Relaxed point defects in TaVB3 (Cmcm)

Each is one defect in a periodic cell, named by the atoms that it adds and removes. Nearby atoms may have rearranged, and its site needn't be the most stable one. Unless it was free, the lattice is the bulk crystal's, which may come from another functional.

Tl in place of one V atom (B54Ta18TlV17), relaxed in r2SCAN:
90
Lattice="-9.5743 0 0 3.1914 0 -9.146 4.7872 -9.3562 0" pbc="T T T"
Ta -1.593 -8 -8.383
Ta 1.584 -8.004 -8.381
Ta 4.804 -8.005 -8.384
B 3.195 -6.322 -8.383
B -3.173 -6.115 -8.384
B -0.014 -6.114 -8.382
Tl 3.194 -4.073 -8.383
V -3.124 -3.832 -8.383
V -0.062 -3.832 -8.382
B -1.593 -2.262 -8.383
B -4.709 -2.237 -8.384
B 1.523 -2.236 -8.381
B -4.773 -0.448 -8.384
B -1.593 -0.431 -8.383
B 1.587 -0.448 -8.382
B 0.003 -8.904 -6.859
B 6.386 -8.905 -6.857
B -3.178 -7.081 -6.858
B -0.008 -7.079 -6.856
V -1.594 -5.519 -6.851
Ta -6.38 -1.355 -6.861
B 3.194 -8.898 -6.848
B 3.194 -7.077 -6.84
V 1.528 -5.544 -6.813
V 4.86 -5.546 -6.813
B -4.674 -3.193 -6.823
B -1.593 -3.222 -6.847
B 1.489 -3.191 -6.819
Ta -3.171 -1.34 -6.848
Ta -0.016 -1.34 -6.846
Ta -1.593 -8.009 -5.338
Ta 1.601 -7.987 -5.327
Ta 4.789 -7.989 -5.328
B -3.178 -6.121 -5.33
B -0.007 -6.12 -5.327
B 3.194 -6.108 -5.333
V -3.172 -3.837 -5.319
V -0.017 -3.836 -5.313
V 3.199 -3.827 -5.332
B -4.778 -2.271 -5.331
B -1.593 -2.27 -5.325
B 1.592 -2.274 -5.324
B 1.593 -0.451 -5.329
B -4.779 -0.446 -5.336
B -1.594 -0.435 -5.324
B -3.188 -8.907 -3.81
B 0.002 -8.899 -3.813
B 3.195 -8.899 -3.807
B -3.189 -7.075 -3.81
B -0.001 -7.067 -3.806
B 3.198 -7.067 -3.814
V -4.778 -5.511 -3.812
V -1.599 -5.511 -3.807
V 1.599 -5.514 -3.81
B -4.778 -3.224 -3.818
B -1.599 -3.224 -3.801
B 1.598 -3.229 -3.81
Ta -6.379 -1.353 -3.814
Ta 0.001 -1.353 -3.806
Ta -3.189 -1.347 -3.81
Ta -1.592 -7.989 -2.291
Ta 1.596 -7.987 -2.293
Ta 4.791 -8.009 -2.282
B -3.199 -6.121 -2.29
B 0.003 -6.108 -2.287
B 3.204 -6.12 -2.292
V -6.361 -3.836 -2.307
V -3.205 -3.837 -2.301
V -0.003 -3.826 -2.288
B -4.784 -2.27 -2.294
B -1.6 -2.27 -2.289
B 1.605 -2.274 -2.296
B -7.97 -0.451 -2.291
B -4.783 -0.435 -2.296
B -1.598 -0.446 -2.284
B -3.189 -8.905 -0.763
B 0.003 -8.898 -0.771
B 3.194 -8.904 -0.761
B -3.199 -7.081 -0.762
B 0.003 -7.077 -0.779
B 3.205 -7.079 -0.764
V -4.784 -5.519 -0.769
V -1.663 -5.546 -0.806
V 1.669 -5.544 -0.807
B -4.784 -3.222 -0.773
B -1.703 -3.193 -0.796
B 1.708 -3.191 -0.8
Ta 0.003 -1.356 -0.758
Ta -6.362 -1.34 -0.774
Ta -3.207 -1.34 -0.771
